Relaxed crystal structures

HfZrSn2O6 (R-3m), relaxed in r2SCAN+rVV10:
{"group": "R-3m", "cell": {"a": 3.504, "c": 39.026}, "sites": [["Hf", "3a", 0, 0, 0], ["Zr", "3b", 0, 0, 0.5], ["Sn", "6c", 0, 0, 0.4114], ["O", "6c", 0, 0, 0.058], ["O", "6c", 0, 0, 0.1877], ["O", "6c", 0, 0, 0.3532]]}

HfZrSn2O6 (R3), relaxed in r2SCAN+rVV10:
{"group": "R3", "cell": {"a": 5.4, "c": 20.335}, "sites": [["Hf", "3a", "1/3", "2/3", 0.002], ["Zr", "3a", "2/3", "1/3", 0.0037], ["Sn", "3a", 0, 0, 0.1108], ["Sn", "3a", 0, 0, -0.1051], ["O", "9b", 0.3406, -0.0039, 0.0569], ["O", "9b", -0.3431, -0.0009, -0.0512]]}

HfZrSn2O6 (Pc), relaxed in r2SCAN+rVV10:
{"group": "Pc", "cell": {"a": 10.015, "b": 5.217, "c": 5.321, "beta": 94.67}, "sites": [["Hf", "2a", 0.14, 0.7867, 0.187], ["Zr", "2a", 0.8612, 0.7138, 0.8143], ["O", "2a", 0.0343, 0.0753, 0.3466], ["O", "2a", 0.9679, 0.4213, 0.6606], ["O", "2a", 0.2314, 0.5008, 0.4453], ["O", "2a", 0.7666, 0.9991, 0.5575], ["O", "2a", 0.2761, 0.994, 0.4737], ["O", "2a", 0.724, 0.5052, 0.5276], ["Sn", "2a", 0.3697, 0.7225, 0.7296], ["Sn", "2a", 0.6299, 0.7769, 0.2725]]}

HfZrSn2O6 (P21/c), relaxed in r2SCAN+rVV10:
{"group": "P2_1/c", "cell": {"a": 39.683, "b": 5.249, "c": 5.302, "beta": 94.67}, "sites": [["Hf", "4e", 0.0281, 0.9574, 0.7739], ["Hf", "4e", 0.098, 0.0421, 0.15], ["Zr", "4e", 0.1546, 0.9594, 0.6969], ["Zr", "4e", 0.2253, 0.0374, 0.0734], ["Sn", "4e", 0.2835, 0.9749, 0.6161], ["Sn", "4e", 0.3482, 0.0087, 0.1574], ["Sn", "4e", 0.4073, -0.0072, 0.6936], ["Sn", "4e", 0.4705, 0.0057, 0.232], ["O", "4e", 0.0068, 0.2409, 0.5172], ["O", "4e", 0.0538, 0.6613, 0.6272], ["O", "4e", 0.0722, 0.3386, 0.297], ["O", "4e", 0.1194, 0.7593, 0.4074], ["O", "4e", 0.1327, 0.2421, 0.4408], ["O", "4e", 0.1807, 0.6606, 0.5539], ["O", "4e", 0.1992, 0.3406, 0.2186], ["O", "4e", 0.2493, 0.7516, 0.3335], ["O", "4e", 0.2597, 0.2434, 0.3591], ["O", "4e", 0.3797, 0.25, 0.4268], ["O", "4e", 0.3758, 0.75, 0.4243], ["O", "4e", 0.5015, 0.25, 0.5009]]}

HfZrSn2O6 (R3m), relaxed in r2SCAN+rVV10:
{"group": "R3m", "cell": {"a": 5.881, "c": 14.382}, "sites": [["Hf", "3a", 0, 0, 0], ["Zr", "3a", 0, 0, 0.4989], ["Sn", "3a", 0, 0, 0.2162], ["Sn", "3a", 0, 0, 0.7154], ["O", "9b", 0.1524, 0.8476, 0.1072], ["O", "9b", 0.1538, 0.8462, 0.6077]]}

ZrSnO3 (R-3c), relaxed in r2SCAN+rVV10:
{"group": "R-3c", "cell": {"a": 5.811, "c": 14.115}, "sites": [["Sn", "6a", 0, 0, 0.25], ["Zr", "6b", 0, 0, 0], ["O", "18e", 0.4192, 0, 0.25]]}

HfZrSn2O6 (P21/m), relaxed in r2SCAN+rVV10:
{"group": "P2_1/m", "cell": {"a": 7.746, "b": 3.28, "c": 11.546, "beta": 90.24}, "sites": [["Hf", "2e", 0.186, 0.25, 0.0344], ["Zr", "2e", 0.6876, 0.25, 0.4659], ["Sn", "2e", 0.4904, 0.75, 0.2037], ["Sn", "2e", 0.9909, 0.75, 0.2954], ["O", "2e", 0.0061, 0.75, 0.0974], ["O", "2e", 0.5053, 0.75, 0.4017], ["O", "2e", 0.3159, 0.75, -0.0092], ["O", "2e", 0.8204, 0.75, 0.5077], ["O", "2e", 0.3053, 0.25, 0.1954], ["O", "2e", 0.8072, 0.25, 0.3031]]}

HfZrSn2O6 (Pc), relaxed in r2SCAN+rVV10:
{"group": "Pc", "cell": {"a": 10.796, "b": 5.25, "c": 5.317, "beta": 96.77}, "sites": [["Hf", "2a", 0.109, 0.7112, 0.791], ["Zr", "2a", 0.9011, 0.7889, 0.2228], ["O", "2a", 0.0332, 0.9908, 0.5284], ["O", "2a", 0.9791, 0.5098, 0.4847], ["O", "2a", 0.197, 0.4085, 0.6546], ["O", "2a", 0.814, 0.0985, 0.3502], ["O", "2a", 0.2815, 0.1032, 0.3306], ["O", "2a", 0.726, 0.3939, 0.6827], ["Sn", "2a", 0.3642, 0.7829, 0.1922], ["Sn", "2a", 0.6445, 0.7172, 0.819]]}

HfZrO4 (Cmmm), relaxed in r2SCAN+rVV10:
{"group": "Cmmm", "cell": {"a": 6.838, "b": 6.852, "c": 3.235}, "sites": [["Hf", "2a", 0, 0, 0], ["Zr", "2c", 0.5, 0, 0.5], ["O", "4g", 0.3042, 0, 0], ["O", "4j", 0, 0.1936, 0.5]]}

HfZrSn2O6 (Pc), relaxed in r2SCAN+rVV10:
{"group": "Pc", "cell": {"a": 11.094, "b": 4.867, "c": 5.823, "beta": 102.35}, "sites": [["Hf", "2a", 0.1245, 0.7512, 0.899], ["Zr", "2a", 0.8778, 0.7479, 0.1104], ["O", "2a", 0.0511, 0.4444, 0.6582], ["O", "2a", 0.9529, 0.0596, 0.3477], ["O", "2a", 0.1976, 0.0538, 0.1417], ["O", "2a", 0.8028, 0.443, 0.8686], ["O", "2a", 0.2986, 0.4382, 0.45], ["O", "2a", 0.7018, 0.0604, 0.558], ["Sn", "2a", 0.3708, 0.7486, 0.6795], ["Sn", "2a", 0.629, 0.7527, 0.327]]}

HfZrSn2O6 (P21/c), relaxed in r2SCAN+rVV10:
{"group": "P2_1/c", "cell": {"a": 19.965, "b": 5.236, "c": 5.308, "beta": 94.67}, "sites": [["Hf", "4e", 0.1968, 0.038, 0.147], ["Zr", "4e", 0.057, 0.5402, 0.2726], ["Sn", "4e", 0.3118, 0.5265, 0.1902], ["Sn", "4e", 0.4412, 0.0123, 0.2318], ["O", "4e", 0.0127, 0.2426, 0.5174], ["O", "4e", 0.1097, 0.6648, 0.6262], ["O", "4e", 0.1447, 0.1667, 0.8006], ["O", "4e", 0.2429, 0.7484, 0.9072], ["O", "4e", 0.2648, 0.2434, 0.4336], ["O", "4e", 0.4942, 0.7499, 0.4981]]}
